Relaxed structures from a DFT study of one Sb atom on free-standing monolayer 1H-WSe2 with two neighbouring empty Se columns

They can include metastable forms and reference structures, such as a clean host or a free molecule. Learned potentials proposed many of the starting structures, and made any amorphous part.

A slab (SbSe50W27, net moment 1 μB), relaxed in r2SCAN+rVV10:
78
Lattice="14.8463 8.5715 0 -14.8463 8.5715 0 0 0 17" pbc="T T F"
Se 0.775 4.137 6.63
Se -2.405 4.179 6.636
Se 4.097 4.227 6.56
Se -5.744 4.273 6.592
Se -7.46 7.137 6.58
Se -4.101 7.12 6.58
Se -0.808 7.1 6.596
Se 2.479 7.108 6.572
Se 5.806 7.141 6.566
Se -10.896 7.166 6.627
Se 9.192 7.178 6.591
Se -12.629 9.818 6.632
Se -9.117 9.971 6.561
Se -5.757 9.992 6.559
Se -2.429 10.013 6.565
Se 0.852 10.002 6.575
Se 4.13 10.019 6.58
Se 7.478 10.003 6.58
Se 10.914 10 6.637
Se -7.396 12.859 6.552
Se -4.049 12.891 6.564
Se 5.752 12.873 6.595
Se -0.709 12.977 6.588
Se 2.408 12.965 6.61
Se -2.195 15.854 6.632
W -7.421 5.234 8.246
W 2.466 5.187 8.233
W 5.778 5.214 8.211
W -9.133 8.09 8.243
W -5.775 8.084 8.228
W -2.454 8.097 8.239
W 0.842 8.084 8.239
W 4.138 8.087 8.227
W 7.478 8.089 8.231
W -10.784 10.889 8.22
W -7.428 10.943 8.208
W -4.091 10.965 8.215
W -0.777 10.986 8.23
W 2.471 10.984 8.245
W 5.795 10.952 8.242
W -5.722 13.815 8.217
W -2.385 13.859 8.232
W 0.629 2.243 8.321
W -2.255 2.309 8.337
W -4.089 5.215 8.256
W -0.805 5.191 8.284
W -12.637 7.945 8.314
W 10.873 8.104 8.278
W 9.136 10.94 8.25
W 4.079 13.835 8.267
W 0.831 14.071 8.277
W -0.527 16.489 8.368
Se -2.443 4.235 9.948
Se 0.832 4.21 9.929
Se 4.122 4.234 9.872
Se -5.756 4.274 9.907
Se -7.447 7.149 9.896
Se -4.114 7.144 9.899
Se -0.808 7.141 9.913
Se 2.493 7.112 9.891
Se 5.801 7.124 9.876
Se 9.148 7.141 9.891
Se -10.843 7.157 9.933
Se -12.451 9.9 9.919
Se -9.097 10.002 9.875
Se -5.763 10.007 9.871
Se -2.443 10.026 9.886
Se 0.842 10.002 9.899
Se 4.132 10.003 9.896
Se 7.463 9.989 9.9
Se 10.828 9.998 9.932
Se -7.4 12.853 9.867
Se -4.07 12.871 9.877
Se -0.739 12.937 9.898
Se 2.408 12.94 9.92
Se 5.767 12.859 9.907
Se -2.298 15.687 9.974
Sb -0.714 1.152 10.448

A slab (SbSe50W27, net moment 1 μB), relaxed in r2SCAN+rVV10:
78
Lattice="14.8463 8.5715 0 -14.8463 8.5715 0 0 0 17" pbc="T T F"
Se -2.424 4.499 6.702
Se -10.63 7.037 6.73
Se 0.743 4.232 6.807
Se 4.047 4.167 6.847
Se -5.682 4.258 6.843
Se 8.962 7.05 6.756
Se -7.369 7.121 6.838
Se 2.473 7.091 6.838
Se 5.744 7.074 6.841
Se 12.303 7.147 6.821
Se -4.098 7.223 6.828
Se -0.783 7.239 6.825
Se -5.78 10.02 6.836
Se 0.891 10.026 6.837
Se 4.194 9.952 6.835
Se 7.539 9.959 6.847
Se -2.426 10.07 6.841
Se -7.471 12.792 6.844
Se 2.597 12.836 6.782
Se 5.88 12.792 6.836
Se -4.098 12.874 6.842
Se -12.686 9.817 6.939
Se -9.163 9.937 6.854
Se 11.028 9.989 6.885
Se -0.678 12.943 6.858
W 0.363 2.48 8.5
W -2.339 2.865 8.5
W -7.338 5.206 8.5
W 2.42 5.168 8.501
W 5.713 5.16 8.501
W -4.084 5.324 8.5
W -0.81 5.343 8.5
W -12.153 7.729 8.499
W 10.491 7.92 8.5
W -9.061 8.006 8.5
W 4.124 8.048 8.501
W 7.421 8.029 8.501
W -5.747 8.127 8.501
W 0.867 8.125 8.501
W -2.439 8.162 8.501
W 12.852 9.002 8.5
W -10.865 10.837 8.501
W -7.473 10.896 8.501
W 2.567 10.945 8.5
W 5.864 10.889 8.5
W 9.211 10.92 8.5
W -4.112 10.981 8.501
W -0.741 10.997 8.5
W -5.811 13.783 8.501
W -2.406 13.791 8.5
W 1.132 13.808 8.499
W 4.223 13.753 8.5
Sb 0.196 16.236 8.497
Se -12.687 9.816 10.06
Se -9.164 9.936 10.148
Se 11.028 9.989 10.115
Se -0.676 12.943 10.141
Se 0.743 4.231 10.193
Se 4.047 4.167 10.155
Se -5.682 4.258 10.157
Se -7.37 7.121 10.163
Se 2.473 7.091 10.164
Se 5.744 7.075 10.161
Se 8.962 7.05 10.245
Se 12.305 7.147 10.179
Se -4.098 7.222 10.173
Se -0.783 7.239 10.176
Se -5.78 10.02 10.167
Se 0.892 10.027 10.164
Se 4.194 9.953 10.166
Se 7.539 9.96 10.154
Se -2.425 10.07 10.16
Se -7.471 12.792 10.158
Se 2.596 12.836 10.217
Se 5.88 12.792 10.164
Se -4.097 12.874 10.16
Se -2.425 4.499 10.298
Se -10.631 7.037 10.27
